Relaxed structures: BiOCl on ZrNI

In the stack, the two sheets are strained by up to about 3% to share a cell.

The stack (Bi20Cl20I24N24O20Zr24), relaxed in r2SCAN+rVV10:
132
Lattice="7.5779 0 0 0 19.308 0 0 0 29.8055" pbc="T T F"
I 1.895 1.074 7.01
I 5.684 1.074 7.01
I 0 4.291 7.01
I 3.789 4.291 7.01
I 1.895 7.509 7.01
I 5.684 7.509 7.01
I 0 10.727 7.01
I 3.789 10.727 7.01
I 1.895 13.945 7.01
I 5.684 13.945 7.01
I 0 17.163 7.01
I 3.789 17.163 7.01
Zr 0 0.001 9.21
Zr 3.789 0.001 9.21
Zr 1.895 3.218 9.209
Zr 5.684 3.218 9.209
Zr 0 6.438 9.21
Zr 3.789 6.438 9.21
Zr 1.895 9.655 9.209
Zr 5.684 9.655 9.209
Zr 0 12.873 9.209
Zr 3.789 12.873 9.209
Zr 1.895 16.091 9.209
Zr 5.684 16.091 9.209
N 0 2.156 9.612
N 3.789 2.156 9.612
N 1.895 5.374 9.613
N 5.684 5.374 9.613
N 0 8.592 9.612
N 3.789 8.592 9.612
N 1.895 11.808 9.611
N 5.684 11.808 9.611
N 0 15.028 9.61
N 3.789 15.028 9.61
N 1.895 18.246 9.612
N 5.684 18.246 9.612
N 1.894 3.207 11.344
N 5.683 3.207 11.344
N 0.001 6.427 11.345
N 3.79 6.427 11.345
N 1.894 9.642 11.343
N 5.683 9.642 11.343
N 0.001 12.863 11.342
N 3.79 12.863 11.342
N 1.894 16.08 11.341
N 5.683 16.08 11.341
N 0.001 19.301 11.342
N 3.79 19.301 11.342
Zr 0 2.144 11.746
Zr 3.789 2.144 11.746
Zr 1.895 5.363 11.746
Zr 5.684 5.363 11.746
Zr 0 8.583 11.746
Zr 3.789 8.583 11.746
Zr 1.895 11.8 11.744
Zr 5.684 11.8 11.744
Zr 0 15.018 11.743
Zr 3.789 15.018 11.743
Zr 1.895 18.234 11.744
Zr 5.684 18.234 11.744
I 3.788 4.287 13.949
I 7.577 4.287 13.949
I 3.786 10.733 13.936
I 7.575 10.733 13.936
I 1.898 13.947 13.948
I 5.687 13.947 13.948
I 3.786 17.159 13.927
I 7.575 17.159 13.927
I 1.897 1.069 13.957
I 5.686 1.069 13.957
I 1.896 7.511 13.961
I 5.685 7.511 13.961
Cl 0.309 2.101 17.471
Cl 4.098 2.101 17.471
Cl 0.311 5.965 17.473
Cl 4.1 5.965 17.473
Cl 0.315 9.816 17.485
Cl 4.103 9.816 17.485
Cl 0.307 13.684 17.473
Cl 4.096 13.684 17.473
Cl 0.316 17.552 17.494
Cl 4.105 17.552 17.494
Bi 2.204 0.172 18.865
Bi 5.993 0.172 18.865
Bi 2.205 4.032 18.864
Bi 5.994 4.032 18.864
Bi 2.204 7.892 18.864
Bi 5.993 7.892 18.864
Bi 2.205 11.755 18.866
Bi 5.994 11.755 18.866
Bi 2.205 15.616 18.867
Bi 5.994 15.616 18.867
O 2.204 2.102 20.133
O 5.993 2.102 20.133
O 2.204 5.962 20.133
O 5.993 5.962 20.133
O 2.204 9.825 20.134
O 5.993 9.825 20.134
O 2.203 13.686 20.133
O 5.992 13.686 20.133
O 2.204 17.547 20.134
O 5.993 17.547 20.134
O 0.309 0.171 20.156
O 4.098 0.171 20.156
O 0.309 4.031 20.154
O 4.098 4.031 20.154
O 0.31 7.893 20.156
O 4.098 7.893 20.156
O 0.309 11.755 20.155
O 4.098 11.755 20.155
O 0.309 15.615 20.155
O 4.098 15.615 20.155
Bi 0.31 2.102 21.423
Bi 4.099 2.102 21.423
Bi 0.31 5.964 21.422
Bi 4.099 5.964 21.422
Bi 0.31 9.824 21.422
Bi 4.099 9.824 21.422
Bi 0.31 13.686 21.423
Bi 4.099 13.686 21.423
Bi 0.31 17.549 21.422
Bi 4.099 17.549 21.422
Cl 2.202 0.167 22.817
Cl 5.991 0.167 22.817
Cl 2.202 4.028 22.817
Cl 5.991 4.028 22.817
Cl 2.203 7.89 22.817
Cl 5.991 7.89 22.817
Cl 2.202 11.752 22.817
Cl 5.991 11.752 22.817
Cl 2.202 15.613 22.817
Cl 5.991 15.613 22.817
